Relaxed crystal structures

Y2SiI2 (R-3m), relaxed in rev-vdW-DF2:
{"group": "R-3m", "cell": {"a": 4.179, "c": 31.5}, "sites": [["Y", "6c", 0, 0, 0.3827], ["Si", "3a", 0, 0, 0], ["I", "6c", 0, 0, 0.2203]]}

Bi2GeI2 (R-3m), relaxed in rev-vdW-DF2:
{"group": "R-3m", "cell": {"a": 4.334, "c": 34.045}, "sites": [["I", "6c", 0, 0, 0.3841], ["Ge", "3a", 0, 0, 0], ["Bi", "6c", 0, 0, 0.1919]]}

CaBi2Cl2 (R-3m), relaxed in rev-vdW-DF2:
{"group": "R-3m", "cell": {"a": 4.224, "c": 32.489}, "sites": [["Cl", "6c", 0, 0, 0.3743], ["Ca", "3a", 0, 0, 0], ["Bi", "6c", 0, 0, 0.1938]]}

Bi2MgI2 (R-3m), relaxed in rev-vdW-DF2:
{"group": "R-3m", "cell": {"a": 4.26, "c": 35.614}, "sites": [["I", "6c", 0, 0, 0.3797], ["Mg", "3a", 0, 0, 0], ["Bi", "6c", 0, 0, 0.1912]]}

Hf2TeI2 (R-3m), relaxed in r2SCAN+rVV10:
{"group": "R-3m", "cell": {"a": 3.699, "c": 34.778}, "sites": [["Hf", "6c", 0, 0, 0.3914], ["Te", "3a", 0, 0, 0], ["I", "6c", 0, 0, 0.1144]]}

La2OsI2 (R-3m), relaxed in rev-vdW-DF2:
{"group": "R-3m", "cell": {"a": 4.308, "c": 32.165}, "sites": [["La", "6c", 0, 0, 0.3811], ["Os", "3a", 0, 0, 0], ["I", "6c", 0, 0, 0.2185]]}

La2PtI2 (R-3m), relaxed in rev-vdW-DF2:
{"group": "R-3m", "cell": {"a": 4.253, "c": 33.481}, "sites": [["La", "6c", 0, 0, 0.3832], ["Pt", "3a", 0, 0, 0], ["I", "6c", 0, 0, 0.2168]]}

Lu2PtI2 (R-3m), relaxed in r2SCAN+rVV10:
{"group": "R-3m", "cell": {"a": 4.028, "c": 32.277}, "sites": [["Lu", "6c", 0, 0, 0.3803], ["Pt", "3a", 0, 0, 0], ["I", "6c", 0, 0, 0.2214]]}

CaBi2Br2 (R-3m), relaxed in rev-vdW-DF2:
{"group": "R-3m", "cell": {"a": 4.292, "c": 33.89}, "sites": [["Br", "6c", 0, 0, 0.3786], ["Ca", "3a", 0, 0, 0], ["Bi", "6c", 0, 0, 0.1922]]}
